Relaxed point defects in Ba2PdO3 (Immm)

Each is one defect in a periodic cell, named by the atoms that it adds and removes. Nearby atoms may have rearranged, and its site needn't be the most stable one. Unless it was free, the lattice is the bulk crystal's, which may come from another functional.

One O vacancy (Ba18O26Pd9, charge +2), loosely relaxed in r2SCAN:
53
Lattice="5.7706 6.1523 6.6565 -5.7706 6.1523 6.6565 5.7706 -6.1523 6.6565" pbc="T T T"
O 1.904 -2.028 4.594
O -1.895 2.033 4.593
O 1.899 2.011 4.569
Ba 3.851 0.003 4.73
Ba -3.817 4.076 4.73
Ba -0.003 4.131 4.718
Ba 3.836 4.078 4.706
Ba 0.002 -0.002 4.821
Pd -1.918 2.048 6.643
Pd 1.92 2.044 6.628
O 1.937 4.093 6.555
Pd 5.77 -2.083 6.661
O 1.855 -0.002 6.707
Pd 5.775 2.08 6.66
O -1.908 4.1 6.726
O 5.761 -4.147 6.844
O 5.778 4.144 6.845
Ba 3.847 -0.009 8.583
Ba -3.745 3.992 8.625
Ba 3.744 3.992 8.6
Ba 0.012 4.12 8.581
O 5.777 -2.044 8.708
O 5.767 2.038 8.706
O 1.94 2.077 8.683
O 2 6.132 8.706
O -1.995 6.171 8.711
O 0.005 -0.002 11.206
O 3.883 4.135 11.225
O 3.812 -0.02 11.253
O 7.736 0.013 11.25
O -0.007 4.057 11.265
O 0.01 8.245 11.264
Ba 5.778 2.018 11.371
Ba 1.939 2.074 11.365
Ba 9.588 2.07 11.385
Ba 1.927 6.146 11.379
Pd 0.001 -0.001 13.164
O 3.839 2.056 13.207
O 0.005 6.151 13.233
Pd 3.797 0 13.307
Pd 7.749 -0.004 13.304
Pd 3.857 4.104 13.284
Pd 7.692 4.103 13.3
O 3.915 6.152 13.342
O 7.681 2.05 13.358
Ba 5.767 2.03 15.235
Ba 5.769 6.149 15.248
Ba 1.93 6.155 15.24
Ba 2.028 2.156 15.252
Ba 9.513 2.159 15.28
O 3.834 4.069 15.338
O 7.706 4.085 15.364
O 3.834 8.214 15.363

One O vacancy (Ba18O26Pd9, charge +1, atomic moments summing to 0.8 μB), loosely relaxed in r2SCAN:
53
Lattice="5.7706 6.1523 6.6565 -5.7706 6.1523 6.6565 5.7706 -6.1523 6.6565" pbc="T T T"
O -1.888 2.033 4.591
O 1.889 2.009 4.566
Ba 3.853 -4.107 4.74
Ba 3.851 0.002 4.722
Ba 0.001 4.123 4.717
Ba 3.877 4.1 4.717
Ba 0.003 -0.001 4.814
Pd 1.918 2.047 6.627
Pd -1.915 2.05 6.643
O 1.957 4.093 6.552
Pd 5.766 -2.057 6.668
O 1.885 -0.003 6.686
Pd 5.778 2.054 6.668
O -1.906 4.1 6.723
O 5.752 -4.097 6.806
O 5.791 4.094 6.806
Ba 3.769 -4.005 8.611
Ba 0.001 -0.002 8.578
Ba 3.846 -0.005 8.586
Ba 3.778 4 8.584
Ba 0.013 4.113 8.585
O 5.772 -2.025 8.719
O 5.77 2.021 8.718
O 1.936 2.078 8.68
O 1.98 6.127 8.708
O -1.978 6.174 8.709
O 0.005 -0.001 11.175
O 3.893 4.14 11.223
O 7.667 4.119 11.249
O 3.828 -0.021 11.254
O 7.719 0.016 11.254
O -0.008 4.074 11.258
O 0.013 8.227 11.258
Ba 1.899 2.049 11.373
Ba 5.774 2.025 11.372
Ba 1.924 6.147 11.378
Ba 1.92 10.255 11.396
O 3.821 2.056 13.209
O 0.002 6.151 13.243
Pd 0.001 -0.002 13.302
Pd 3.816 0.001 13.306
Pd 7.728 -0.004 13.306
Pd 3.86 4.101 13.283
Pd 7.689 4.099 13.301
O 3.887 6.152 13.332
O 7.679 2.048 13.371
Ba 5.762 2.036 15.241
Ba 1.997 2.149 15.239
Ba 1.928 6.153 15.242
O 3.837 4.07 15.336
Ba 2.004 10.155 15.269
O 7.702 4.089 15.362
O 3.839 8.21 15.361

One Ba vacancy (Ba17O27Pd9, charge -2), loosely relaxed in r2SCAN:
53
Lattice="5.7706 6.1523 6.6565 -5.7706 6.1523 6.6565 5.7706 -6.1523 6.6565" pbc="T T T"
O 2.081 -2.136 4.597
O 2.085 2.132 4.593
Ba 3.774 -0.002 4.718
Ba -0.007 3.974 4.743
Ba -3.871 4.139 4.708
Ba 3.863 4.146 4.706
Pd 1.984 -2.042 6.636
Pd 1.986 2.042 6.633
O 1.862 4.102 6.635
O 5.767 -4.104 6.696
O -1.873 4.099 6.66
O 5.767 4.101 6.7
Pd -1.929 6.15 6.657
Pd 1.92 6.151 6.655
O 2.156 0.001 6.795
Ba 3.898 0.004 8.639
Ba 0 4.083 8.601
Ba -3.879 4.158 8.644
Ba 3.87 4.155 8.646
O 5.765 6.151 8.569
O 5.767 -2.072 8.713
O -1.926 2.055 8.711
O 1.916 2.058 8.708
O 5.769 2.068 8.713
O 1.917 6.144 8.705
O -1.927 6.153 8.708
O 0 0.001 11.131
O 3.87 -0.008 11.268
O 7.664 0.004 11.266
O 3.682 4.018 11.254
O -0.005 4.063 11.252
O -0.004 8.236 11.253
O 3.683 8.281 11.252
Ba 1.91 2.009 11.361
Ba 9.628 2.006 11.365
Ba 5.767 2.171 11.394
Ba 1.988 6.148 11.371
O -0.004 6.15 13.228
O 3.904 2.047 13.299
O 7.637 2.049 13.324
Pd -0.004 4.091 13.299
Pd 3.779 4.108 13.293
Pd -0.004 8.21 13.3
Pd 3.779 8.189 13.292
O 3.607 6.148 13.451
Ba 5.766 6.145 15.07
Ba 1.891 1.987 15.296
Ba 9.64 1.987 15.299
Ba 5.767 2.07 15.262
Ba 1.868 6.153 15.294
O 3.839 4.09 15.368
O 7.694 4.098 15.369
Pd 5.767 6.151 19.879

One Pd vacancy (Ba18O27Pd8, charge -1, atomic moments summing to 1 μB), loosely relaxed in r2SCAN:
53
Lattice="5.7706 6.1523 6.6565 -5.7706 6.1523 6.6565 5.7706 -6.1523 6.6565" pbc="T T T"
O 0.002 -0.001 2.394
O 1.954 -2.047 4.595
O 1.968 2.077 4.612
Ba 3.862 0 4.687
Ba 0.014 4.061 4.709
Ba 3.929 4.189 4.734
Ba 0.002 -0.002 4.852
Pd 1.979 -2.062 6.647
O -1.907 4.106 6.555
O 5.768 -3.976 6.655
O 2.117 -0.001 6.654
Pd 1.98 2.06 6.659
O 1.915 4.107 6.751
Ba 0.001 -0.001 8.458
Ba 3.863 -0.003 8.618
Ba -0.01 4.06 8.598
Ba -3.925 4.19 8.573
Ba 3.921 4.174 8.59
O 1.964 -2.078 8.694
O 5.768 -2.05 8.708
O 1.954 2.045 8.711
O 5.773 2.045 8.708
O -1.897 6.123 8.697
O 1.898 6.176 8.698
O 3.872 0.025 11.265
O 7.671 -0.027 11.265
O 0.002 4.102 11.257
O 3.803 4.072 11.27
Ba 1.91 6.148 11.345
O 0.001 8.198 11.257
O 3.821 8.196 11.251
Ba 1.84 1.959 11.392
Ba 9.686 1.975 11.372
Ba 5.755 2.088 11.365
Ba 1.852 10.325 11.373
O 7.673 2.043 13.212
Pd 3.869 -0.002 13.309
Pd 7.673 -0.001 13.31
Pd 0 4.121 13.311
Pd 3.792 4.089 13.316
O 0.004 6.15 13.309
O 3.657 6.151 13.309
Pd 0.002 8.179 13.311
Pd 3.793 8.212 13.304
O 0.002 10.124 13.311
O 3.852 2.042 13.41
Ba 1.851 1.974 15.249
Ba 9.697 1.96 15.229
Ba 5.781 2.089 15.255
Ba 1.912 6.152 15.276
O 3.818 4.106 15.369
O 3.804 8.229 15.351
O 5.769 6.149 17.573

One interstitial O atom (Ba18O28Pd9, charge -2), relaxed in r2SCAN:
55
Lattice="5.7706 6.1523 6.6565 -5.7706 6.1523 6.6565 5.7706 -6.1523 6.6565" pbc="T T T"
O 0.012 -0.013 2.037
O 1.923 -2.044 4.542
O 1.923 2.131 4.55
O -1.888 2.046 4.58
Ba 0.036 0.048 4.692
Ba 3.808 0.045 4.693
Ba 0.015 4.097 4.749
Ba 3.83 4.1 4.748
O -2.044 4.1 6.51
O 1.921 -0.014 6.595
Pd 1.922 2.033 6.616
Pd -1.895 2.064 6.646
Pd 5.741 2.063 6.647
Pd -1.901 6.137 6.648
Pd 5.746 6.138 6.648
O 5.738 -4.111 6.73
Pd 5.629 -2.052 6.697
O 5.725 0.008 6.721
O 1.923 4.101 6.762
Ba 0.013 -0.005 8.585
Ba 3.831 -0.003 8.585
O 1.922 1.862 8.618
O 1.925 6.358 8.61
O 5.782 2.059 8.689
Ba 0.05 4.103 8.691
Ba 3.797 4.102 8.692
O -1.937 6.139 8.694
O 5.814 -2.048 8.772
O 1.922 4.112 10.24
O 7.693 -0.09 11.195
O 3.875 0.001 11.24
O -0.037 8.196 11.236
Ba 5.797 2 11.34
Ba 9.588 1.998 11.338
Ba 1.921 10.251 11.304
Ba 1.925 2.051 11.406
O -0.523 4.099 11.399
O 4.367 4.101 11.397
Ba 1.923 6.165 11.409
O 7.694 2.054 13.176
Pd 7.693 4.095 13.246
O 0.115 10.252 13.165
Pd 7.695 0.017 13.265
O 3.883 2.042 13.387
Pd 3.986 4.101 13.352
O 3.891 6.16 13.378
Ba 1.922 2.087 15.231
Ba 5.78 2.053 15.239
Ba 9.612 2.053 15.24
Ba 1.925 6.113 15.219
Ba 1.923 10.253 15.229
O 7.694 4.086 15.307
O 3.833 8.214 15.345
O 3.803 4.104 15.426
O 5.743 6.155 17.897

One interstitial O atom (Ba18O28Pd9, charge -1, atomic moments summing to 0.9 μB), loosely relaxed in r2SCAN:
55
Lattice="5.7706 6.1523 6.6565 -5.7706 6.1523 6.6565 5.7706 -6.1523 6.6565" pbc="T T T"
O 1.926 -2.043 4.554
O -1.875 2.055 4.583
O 1.924 2.104 4.554
Ba 0.023 0.027 4.693
Ba 3.823 0.027 4.693
Ba 0.012 4.101 4.718
Ba 3.833 4.1 4.719
O -1.995 4.1 6.528
O 1.923 -0.011 6.591
Pd 1.923 2.034 6.62
O 5.75 -4.111 6.712
Pd 5.683 -2.05 6.662
O 5.739 0.009 6.717
Pd -1.878 2.067 6.652
Pd 5.722 2.067 6.653
Pd -1.881 6.133 6.654
Pd 5.727 6.134 6.654
O 1.922 4.1 6.75
Ba 3.842 -4.092 8.572
Ba 3.838 -0.014 8.577
O 1.922 1.905 8.638
O 1.923 6.313 8.634
O 5.809 -2.052 8.724
O -1.914 2.078 8.692
O 5.755 2.078 8.693
Ba 0.064 4.103 8.663
Ba 3.777 4.103 8.668
O -1.914 6.124 8.697
O 5.758 6.125 8.697
O 1.912 4.109 10.478
O 7.696 -0.063 11.205
O 3.887 -0.009 11.244
O -0.048 8.207 11.241
Ba 5.787 2.019 11.339
Ba 9.602 2.02 11.339
O -0.342 4.104 11.326
O 4.195 4.102 11.325
Ba 1.922 10.249 11.323
Ba 1.924 1.918 11.431
Ba 1.923 6.295 11.433
O 7.697 2.054 13.174
O 0.067 10.252 13.185
Pd 7.695 0.017 13.272
Pd 3.934 4.102 13.317
Pd 7.695 4.095 13.262
O 3.87 2.04 13.371
O 3.877 6.161 13.37
Ba 1.924 2.067 15.231
Ba 5.775 2.06 15.229
Ba 1.923 6.134 15.229
Ba 5.778 6.138 15.232
Ba 1.923 10.253 15.229
O 7.693 4.085 15.322
O 3.804 4.102 15.38
O 5.731 6.143 17.9

One interstitial Ba atom (Ba19O27Pd9, charge +2), loosely relaxed in r2SCAN:
55
Lattice="5.7706 6.1523 6.6565 -5.7706 6.1523 6.6565 5.7706 -6.1523 6.6565" pbc="T T T"
O 0.045 0.023 2.009
O 1.925 -2.05 4.59
O -1.834 2.113 4.572
Ba 0.041 0.023 4.709
Ba 3.801 0.028 4.712
O 1.927 2.142 4.707
Ba 0.03 4.095 4.679
Ba 3.819 4.106 4.68
O -2.123 4.102 6.507
Pd 1.923 -2.051 6.647
Pd 5.742 -2.042 6.624
O 1.919 0.021 6.587
Pd -1.9 2.06 6.632
Pd 5.738 2.061 6.629
O 5.78 0.015 6.729
Pd 1.924 2.076 6.757
Pd 1.922 6.126 6.755
O 1.925 4.101 7.086
Ba -0.414 4.1 8.368
Ba 4.262 4.105 8.369
Ba 3.859 -4.083 8.544
Ba 3.852 -0.015 8.56
Ba -3.848 4.101 8.625
O 5.799 -2.059 8.67
O 5.815 2.043 8.671
O -1.971 6.159 8.67
O 1.915 1.947 8.844
O 1.929 6.258 8.842
Ba 1.922 4.106 10.177
O 3.956 -0.062 11.232
O -0.257 4.124 11.244
O 4.105 4.081 11.242
O -0.106 8.264 11.233
Ba 1.924 10.252 11.253
O 7.692 -0.091 11.362
Ba 5.816 2.024 11.368
Ba 9.576 2.027 11.365
Ba 1.929 1.461 11.546
Ba 1.916 6.732 11.545
O 7.697 2.03 13.243
O 0.205 10.252 13.17
Pd 3.879 -0.012 13.285
Pd 11.516 -0.011 13.289
O -0.016 2.046 13.254
Pd 3.874 4.091 13.279
O 3.857 6.156 13.264
O 3.833 2.034 13.382
Ba 5.761 2.065 15.216
Ba 5.755 6.132 15.201
Ba 1.915 2.08 15.283
O 3.814 4.107 15.326
O 7.692 4.1 15.335
Ba 1.929 6.121 15.283
O 3.8 8.181 15.322
O 5.68 6.087 17.885

One interstitial Pd atom (Ba18O27Pd10, charge +2), loosely relaxed in r2SCAN:
55
Lattice="5.7706 6.1523 6.6565 -5.7706 6.1523 6.6565 5.7706 -6.1523 6.6565" pbc="T T T"
O 0.111 0.071 2.035
O 1.91 -2.01 4.591
O 1.867 2.045 4.633
O -1.914 2.056 4.566
Ba -3.819 4.093 4.717
Ba 0.009 4.097 4.742
Ba 3.846 -0.017 4.77
Ba 3.859 4.109 4.761
O 5.682 -4.108 6.624
Pd -1.916 2.049 6.636
Pd 1.798 2.044 6.603
O -1.892 4.096 6.729
Pd -1.926 6.145 6.657
O 1.922 -0.008 6.782
O 5.8 0.003 6.778
O 1.933 4.1 6.784
Pd 3.842 2.044 7.952
O 5.758 2.088 8.636
Ba -3.807 4.144 8.61
Ba -0.025 4.144 8.625
O 5.881 -2.148 8.7
Ba 3.841 -0.581 8.714
O 1.933 2.043 8.657
Ba 3.835 4.673 8.721
O -1.923 6.151 8.724
O 1.815 6.267 8.694
O 0.012 -0.007 11.253
O 3.847 -0.048 11.264
O 7.68 -0.049 11.253
Ba 1.941 2.047 11.337
Ba 5.7 2.048 11.309
Ba 9.603 2.045 11.329
O 0.011 4.119 11.259
O 3.839 4.134 11.261
O 0.051 8.175 11.284
Ba 1.927 6.146 11.394
Ba 5.772 6.148 11.389
O 7.632 2.046 13.098
O 3.81 2.046 13.208
O 0.118 10.238 13.233
Pd 0.07 0.014 13.284
Pd 7.623 0.017 13.281
Pd 0.073 4.082 13.281
Pd 3.843 4.1 13.319
Pd 7.619 4.074 13.277
O 3.855 6.153 13.277
Pd 0.112 8.197 13.256
Ba 1.94 2.046 15.233
Ba 5.716 2.043 15.221
Ba 9.598 2.045 15.208
O 7.579 3.975 15.34
Ba 1.967 6.1 15.277
Ba 5.735 6.099 15.272
O 3.853 8.186 15.336
O 3.849 4.1 15.378

One interstitial Pd atom (Ba18O27Pd10, charge +1, atomic moments summing to 1 μB), loosely relaxed in r2SCAN:
55
Lattice="5.7706 6.1523 6.6565 -5.7706 6.1523 6.6565 5.7706 -6.1523 6.6565" pbc="T T T"
O 0.127 0.127 2.034
O -1.922 2.051 4.546
O 1.897 -2.013 4.588
O 1.911 2.051 4.616
Ba 0.016 0.016 4.745
Ba 3.85 -0.002 4.777
Ba 0.024 4.082 4.752
Ba 3.865 4.094 4.784
Pd 1.832 2.045 6.618
Pd -1.925 6.139 6.647
O -1.885 4.094 6.7
O 5.82 4.113 6.721
O 1.945 -0.028 6.767
O 5.768 -0.021 6.787
O 1.967 4.117 6.774
Pd 3.844 2.043 8.226
Ba -3.806 4.149 8.611
Ba -0.02 4.143 8.617
O 5.891 -2.184 8.695
Ba 3.846 -0.614 8.688
O 1.816 2.04 8.661
O 5.874 2.055 8.658
Ba 3.861 4.706 8.682
O -1.921 6.152 8.712
O 1.807 6.272 8.694
O 7.679 -0.051 11.245
O 0.023 4.136 11.245
O 3.84 -0.07 11.256
Ba 1.951 2.049 11.3
Ba 5.697 2.041 11.289
Ba 9.588 2.049 11.292
O 3.849 4.158 11.256
O 0.015 8.192 11.278
Ba 1.915 6.166 11.397
Ba 1.915 10.227 11.411
O 7.63 2.043 13.098
O -0.102 2.051 13.139
O 3.806 2.044 13.194
Pd 0.085 0.034 13.274
Pd 7.617 0.021 13.277
Pd 0.081 4.073 13.275
Pd 3.848 4.104 13.311
Pd 7.608 4.066 13.276
O 3.849 6.154 13.301
Pd 0.094 8.193 13.277
Pd 3.845 8.202 13.282
Ba 1.965 2.046 15.217
Ba 5.71 2.04 15.218
Ba 9.599 2.043 15.184
Ba 1.953 6.101 15.267
Ba 5.737 6.102 15.261
O 3.847 8.194 15.323
O 7.565 3.966 15.351
O 3.848 4.094 15.374
O 5.794 6.121 17.897

O in place of one Ba atom (Ba17O28Pd9, charge -2), loosely relaxed in r2SCAN:
54
Lattice="5.7706 6.1523 6.6565 -5.7706 6.1523 6.6565 5.7706 -6.1523 6.6565" pbc="T T T"
O 0.025 0.018 1.842
O 2.194 -2.113 4.609
O 2.088 2.143 4.595
Ba 3.881 -4.129 4.704
Ba 3.824 0.029 4.72
Ba -0.048 4.01 4.736
Ba -3.856 4.155 4.692
Ba 3.844 4.16 4.687
Pd 2.034 -2.018 6.642
Pd 1.982 2.063 6.626
O 1.78 4.12 6.592
O 5.778 -4.083 6.709
O -1.925 4.122 6.718
O 2.202 0.03 6.79
Ba 0.015 0.03 8.386
Ba 3.866 4.156 8.499
Ba 3.925 0.01 8.644
Ba -0.019 4.095 8.607
O 5.777 -2.063 8.711
O 1.926 -2.031 8.708
O -1.93 2.068 8.725
O 1.926 2.084 8.708
O 5.767 2.096 8.696
Ba -3.919 4.2 8.673
O 1.91 6.149 8.7
O -1.926 6.185 8.718
O 4.725 4.814 10.816
O 0.027 0.027 11.083
O 0.064 4.083 11.25
O 0.039 8.234 11.238
O 3.876 0.027 11.275
O 7.669 0.047 11.269
Ba 1.882 1.979 11.343
O 3.693 8.324 11.272
Ba 5.806 2.278 11.386
O 3.633 3.99 11.36
Ba 2.041 6.198 11.363
Pd 0.029 0.025 13.18
O 0.042 6.17 13.236
O -0.016 10.275 13.249
Pd 3.838 0.024 13.327
Pd 7.684 0.021 13.304
O 3.919 2.065 13.275
O 7.665 2.073 13.342
Pd 0.036 4.108 13.292
Pd 0.028 8.224 13.282
Pd 3.772 8.214 13.317
Pd 3.737 4.104 13.392
O 3.586 6.155 13.488
Ba 1.883 1.99 15.319
Ba 9.666 1.975 15.316
Ba 5.788 2.075 15.262
Ba 1.85 6.192 15.313
O 3.848 4.102 15.403

O in place of one Pd atom (Ba18O28Pd8, charge -1, atomic moments summing to 1 μB), loosely relaxed in r2SCAN:
54
Lattice="5.7706 6.1523 6.6565 -5.7706 6.1523 6.6565 5.7706 -6.1523 6.6565" pbc="T T T"
O 0.007 0.037 1.149
O 1.942 -2.045 4.599
O 1.933 2.023 4.588
Ba 3.823 -0.001 4.656
Ba -0.013 4.064 4.666
Ba -3.912 4.183 4.703
Ba 3.917 4.178 4.685
O 1.904 4.102 6.496
Pd 1.987 -2.062 6.649
O 5.74 -0.007 6.637
Pd 1.982 2.067 6.638
O -1.922 4.107 6.61
O 2.104 0.004 6.745
Ba 3.941 -4.19 8.53
Ba -0.007 4.077 8.548
Ba 3.929 4.175 8.523
Ba 3.871 0.003 8.629
O 1.977 -2.091 8.696
O 5.776 -2.062 8.655
O 1.977 2.121 8.683
O 5.773 2.055 8.673
O -1.912 6.134 8.68
O 1.919 6.124 8.658
O 5.761 6.106 9.277
O 0.018 0.006 10.91
O 7.665 0.015 11.232
O -0.006 4.14 11.191
O 3.829 4.067 11.243
O -0.002 8.162 11.207
O 3.829 8.201 11.237
O 3.876 0.027 11.254
Ba 1.871 1.973 11.349
Ba 9.683 1.969 11.346
Ba 1.917 6.143 11.287
Ba 5.788 2.087 11.354
Ba 5.767 6.146 11.646
O 0.014 2.265 13.203
Pd 0.002 4.164 13.246
O 0.003 10.037 13.231
Pd 3.867 0.005 13.29
Pd 7.679 -0.009 13.276
O 7.738 2.042 13.285
Pd 3.784 4.084 13.294
O 3.616 6.147 13.271
Pd -0.001 8.131 13.256
Pd 3.781 8.211 13.288
O 3.895 2.047 13.399
Ba 5.759 6.154 15.145
Ba 1.851 1.959 15.198
Ba 5.795 2.07 15.238
Ba 1.849 10.331 15.184
O 3.8 4.093 15.341
Ba 1.9 6.154 15.262
O 3.797 8.228 15.333

Ba in place of one O atom (Ba19O26Pd9, charge +4, atomic moments summing to 1.9 μB), loosely relaxed in r2SCAN:
54
Lattice="5.7706 6.1523 6.6565 -5.7706 6.1523 6.6565 5.7706 -6.1523 6.6565" pbc="T T T"
Ba 3.813 -3.919 4.641
O 1.836 2.028 4.607
Ba 3.806 3.916 4.646
O -1.849 2.029 4.653
Ba 3.761 -0.004 4.771
Ba 0.034 4.118 4.787
O 1.705 -0.001 6.729
Pd -1.894 2.043 6.7
Pd 1.86 2.039 6.662
O 2.116 4.087 6.701
Pd 1.866 6.153 6.686
O 5.789 -3.946 6.803
Pd 5.73 -1.976 6.762
O 5.534 -0.009 6.762
Pd 5.729 1.958 6.756
O 5.799 3.926 6.807
O -1.761 4.101 6.799
Pd -1.86 6.144 6.759
Ba 4.796 6.139 6.882
Ba -3.746 3.995 8.602
Ba 0.059 4.152 8.633
Ba 3.74 -3.745 8.745
Ba 3.693 -0.012 8.704
O 1.862 2.041 8.718
Ba 3.767 3.729 8.748
O 2.099 6.168 8.747
O 5.77 -2.004 8.79
O 5.769 1.977 8.779
O -1.903 6.18 8.764
O 7.685 -0.011 11.311
O 7.605 4.131 11.263
O 3.915 4.154 11.303
O -0.095 8.112 11.338
O 3.628 -0.06 11.406
Ba 5.816 2.029 11.418
Ba 1.887 2.468 11.366
O -0.081 4.184 11.357
Ba 1.877 6.162 11.419
Ba 1.859 9.821 11.357
Ba 5.705 6.157 11.491
Pd 1.635 0.004 12.424
O 3.911 2.05 13.252
O 7.872 2.065 13.319
Pd 7.622 4.111 13.314
O 3.697 6.159 13.349
Pd 3.883 4.112 13.351
Ba 5.792 2.009 15.246
Ba 2.005 2.156 15.247
Ba 1.884 6.146 15.326
Ba 5.689 6.152 15.318
O 3.819 4.038 15.367
O 7.613 4.096 15.371
O 3.808 8.232 15.374
O 5.635 6.137 17.905

Pd in place of one O atom (Ba18O26Pd10, charge +2), loosely relaxed in r2SCAN:
54
Lattice="5.7706 6.1523 6.6565 -5.7706 6.1523 6.6565 5.7706 -6.1523 6.6565" pbc="T T T"
O -1.985 2.126 4.627
Ba 3.858 -4.101 4.73
O 1.926 -1.909 4.747
O 1.924 1.911 4.747
Ba -0.012 4.102 4.725
Ba 3.854 4.097 4.729
Ba -3.849 4.146 4.753
Pd 1.926 0.001 5.719
O 5.732 -4.113 6.728
O -1.884 4.111 6.715
O 5.715 4.11 6.722
O 1.912 4.197 6.714
Pd 1.923 2.16 6.77
Ba 3.836 -4.056 8.6
Ba 3.915 -0.001 8.589
Ba -3.851 4.125 8.622
Ba 0.01 4.053 8.597
Ba 3.829 4.056 8.598
O 5.782 -2.057 8.729
O 5.781 2.056 8.728
O 5.755 6.15 8.653
O -1.909 6.15 8.65
O 1.923 6.152 8.712
O 1.924 -1.972 8.764
O 1.921 1.972 8.766
Ba -1.446 6.15 11.137
Ba 5.292 6.149 11.141
O 3.916 0.001 11.255
O 7.7 -0.001 11.285
O 0.064 4.022 11.281
O 3.785 4.021 11.284
O 0.062 8.279 11.281
Ba 1.924 2.003 11.411
Ba 5.765 2.047 11.382
Ba 1.926 6.151 11.377
Pd 3.87 -0.001 13.299
Pd 7.697 0.001 13.308
Pd 11.517 -0.001 13.301
Pd 0.031 4.081 13.339
Pd 3.816 4.08 13.341
O 0.125 6.151 13.26
O 3.719 6.15 13.271
Pd 0.03 8.221 13.338
Pd 3.816 8.22 13.34
O 3.904 2.039 13.377
O 7.694 1.957 13.37
Pd 7.697 3.994 13.425
Ba 5.705 6.151 15.244
Ba 1.925 2.025 15.28
Ba 5.787 2.1 15.255
Ba 1.92 6.151 15.274
O 3.833 4.094 15.387
O 3.834 8.208 15.387
O 5.701 6.151 17.913

One Pd vacancy (Ba30O45Pd14, net moment 0.9 μB), relaxed in r2SCAN:
89
Lattice="0 12.3046 0 -9.6176 -6.1523 6.6565 19.2352 0 0" pbc="T T T"
Pd 3.886 0 0
Pd 7.677 0 0
Pd 11.558 0 0
Pd 15.349 0 0
O 3.8 2.044 0
O 15.436 2.044 0
O 7.722 2.051 0
O 11.513 2.051 0
O 0 2.195 0
Pd 0 4.134 0
Pd 3.84 4.093 0
Pd 7.651 4.101 0
Pd 11.585 4.101 0
Pd 15.396 4.093 0
O 0 6.152 0
O 3.793 6.152 0
O 7.471 6.152 0
O 11.765 6.152 0
O 15.442 6.152 0
Pd 0 8.171 0
Pd 3.84 8.211 0
Pd 7.651 8.204 0
Pd 11.585 8.204 0
Pd 15.396 8.211 0
O 0 10.11 0
O 3.8 10.26 0
O 7.722 10.254 0
O 11.513 10.254 0
O 15.436 10.26 0
Ba 9.618 6.152 1.819
Ba -1.833 1.956 1.922
Ba 1.833 1.956 1.922
Ba 5.758 2.067 1.947
Ba 9.618 2.068 1.941
Ba 13.477 2.067 1.947
Ba -1.922 6.152 1.946
Ba 1.922 6.152 1.946
Ba 5.758 10.238 1.947
Ba 9.618 10.236 1.941
Ba 13.477 10.238 1.947
Ba -1.833 10.348 1.922
Ba 1.833 10.348 1.922
O 3.877 0 2.043
O 7.687 0 2.049
O 11.548 0 2.049
O 15.359 0 2.043
O 7.665 4.091 2.044
O 11.57 4.091 2.044
Ba 5.739 6.152 1.96
Ba 13.497 6.152 1.96
O 7.665 8.213 2.044
O 11.57 8.213 2.044
O 0 4.115 2.055
O 3.837 4.093 2.051
O 15.398 4.093 2.051
O 0 8.189 2.055
O 3.837 8.212 2.051
O 15.398 8.212 2.051
O 0 0 2.421
O 9.618 6.152 4.235
O -5.781 -2.059 4.605
O -1.953 -2.061 4.612
O 1.953 -2.061 4.612
O 5.781 -2.059 4.605
O 9.618 -2.037 4.602
O 9.618 2.037 4.602
O -5.781 2.059 4.605
O -1.953 2.061 4.612
O 1.953 2.061 4.612
O 5.781 2.059 4.605
O -5.741 6.152 4.613
O -1.931 6.152 4.607
O 1.931 6.152 4.607
O 5.741 6.152 4.613
Ba 7.785 -4.196 4.735
Ba 11.45 -4.196 4.735
Ba -3.859 -4.085 4.709
Ba 0 -4.084 4.715
Ba 3.859 -4.085 4.709
Ba -3.879 0 4.696
Ba 3.879 0 4.696
Ba 7.696 0 4.711
Ba 11.539 0 4.711
Ba -3.859 4.085 4.709
Ba 0 4.084 4.715
Ba 3.859 4.085 4.709
Ba 7.785 4.196 4.735
Ba 11.45 4.196 4.735
Ba 0 0 4.838

One interstitial K atom (Ba18KO27Pd9, charge +1), loosely relaxed in r2SCAN:
55
Lattice="5.7706 6.1523 6.6565 -5.7706 6.1523 6.6565 5.7706 -6.1523 6.6565" pbc="T T T"
O 0.047 0.027 1.997
O 1.916 -2.043 4.546
O -1.883 2.061 4.548
O 1.929 2.129 4.627
Ba 0.012 0.018 4.687
Ba 3.822 0.019 4.691
Ba 0.023 4.091 4.675
Ba 3.837 4.097 4.691
O -2.006 4.093 6.48
O 1.908 0.008 6.565
Pd -1.913 2.047 6.607
O 5.771 0.008 6.723
Pd 1.925 2.062 6.694
Pd 1.924 6.138 6.694
O 1.955 4.1 6.956
Ba -0.29 4.107 8.398
Ba 4.172 4.114 8.416
Ba 3.849 -4.097 8.525
Ba 3.844 -0.021 8.546
Ba -3.828 4.099 8.576
O 5.793 -2.081 8.671
O 5.81 2.049 8.664
O -1.967 6.15 8.654
O 1.914 1.945 8.759
O 1.921 6.268 8.766
K 1.932 4.102 10.103
O 3.904 -0.044 11.215
O -0.219 4.134 11.228
O 4.066 4.109 11.235
O -0.053 8.232 11.224
O 7.694 -0.089 11.295
Ba 5.784 2.033 11.339
Ba 9.585 2.037 11.323
Ba 1.932 10.235 11.26
Ba 1.917 1.629 11.48
Ba 1.905 6.537 11.5
O -0.036 2.036 13.198
O 7.682 2.038 13.201
O 0.177 10.249 13.211
Pd 3.857 -0.012 13.267
O 3.817 2.033 13.31
Pd -0.033 4.1 13.264
Pd 3.872 4.097 13.268
Pd 7.686 4.097 13.261
Pd -0.012 8.206 13.281
O 3.81 6.156 13.351
Ba 1.916 2.08 15.231
Ba 5.753 2.059 15.2
Ba 5.751 6.126 15.199
O 3.809 4.086 15.337
O 7.689 4.089 15.305
Ba 1.92 6.117 15.264
O 3.815 8.206 15.3
O 5.721 6.088 17.872
Pd 5.765 6.14 19.925
